Relaxed structures from a DFT study of the aqueous cleavage of the Si-As bond of SiH2(OH)-AsH2 (a cluster model of arsenic-doped silicon) by HF2⁻; 3 further explicit waters

They can include metastable forms and fragments. Learned potentials proposed many of the starting structures.

The reactants' complex (1 As, 2 F, 12 H, 4 O and 1 Si atoms, charge -1, singlet), relaxed in B3LYP-D4 in a continuum of water:
20
pbc="F F F"
O 0.685 -1.303 -0.764
Si 1.883 -1.956 0.173
As 2.333 -0.808 2.203
F -1.482 1.015 1.922
F -0.102 2.513 0.887
O -2.111 0.729 -2.168
O 0.478 1.411 -1.5
O -1.794 -0.901 0.075
H -0.246 -1.22 -0.392
H 1.561 -3.365 0.525
H 3.106 -1.933 -0.665
H 2.251 0.56 1.536
H 0.862 -0.804 2.605
H -0.788 1.772 1.413
H -2.693 1.494 -2.039
H -1.196 1.071 -2.002
H 0.316 1.84 -0.627
H 0.699 0.482 -1.275
H -2.057 -0.362 -0.707
H -1.705 -0.237 0.801

The products' complex (1 As, 2 F, 12 H, 4 O and 1 Si atoms, charge -1, singlet), relaxed in B3LYP-D4 in a continuum of water:
20
pbc="F F F"
O 0.219 1.192 -1.061
Si -1.355 1.767 -0.825
As 1.184 0.64 2.31
F -0.782 3.409 -0.658
F -1.932 0.098 -0.99
O 1.232 -1.128 -2.183
O -1.202 -1.586 0.997
O 0.647 -3.146 -0.292
H 0.883 2.125 2.165
H -2.163 2.144 -2.012
H -1.909 1.803 0.552
H 1.98 0.824 3.597
H 2.417 0.701 1.42
H -1.514 -0.994 0.276
H 1.043 -1.85 -1.544
H 0.84 -0.322 -1.775
H 0.892 1.886 -1.007
H -0.611 -1.017 1.528
H 0.186 -3.899 -0.693
H -0.056 -2.646 0.195

An intermediate (1 As, 2 F, 12 H, 4 O and 1 Si atoms, charge -1, singlet), relaxed in B3LYP-D4 in a continuum of water:
20
pbc="F F F"
O -0.556 0.768 -0.554
Si -1.76 -0.5 -1.236
As -1.055 -2.106 0.405
F -2.968 -1.628 -1.857
F -0.981 3.043 -1.094
O 2.439 0.172 1.816
O -0.212 0.834 2.153
O 2.143 0.242 -0.918
H 0.392 0.579 -0.758
H -2.839 0.448 -0.85
H -1.119 -0.413 -2.577
H -1.088 -3.321 -0.514
H 0.442 -1.892 0.23
H -0.789 2.027 -0.861
H 2.576 -0.738 2.122
H 1.493 0.374 2.029
H -0.41 0.832 1.18
H -0.69 0.062 2.493
H 2.634 1.005 -1.257
H 2.348 0.212 0.05
